Relaxed crystal structures

Dy3CrO6 (R-3), relaxed in r2SCAN:
{"group": "R-3", "cell": {"a": 9.342, "c": 10.617}, "sites": [["Dy", "18f", 0.0427, 0.2676, 0.2011], ["Cr", "3a", 0, 0, 0], ["Cr", "3b", 0, 0, 0.5], ["O", "18f", 0.0281, 0.1841, 0.8871], ["O", "18f", 0.0284, 0.2022, 0.4031]]}
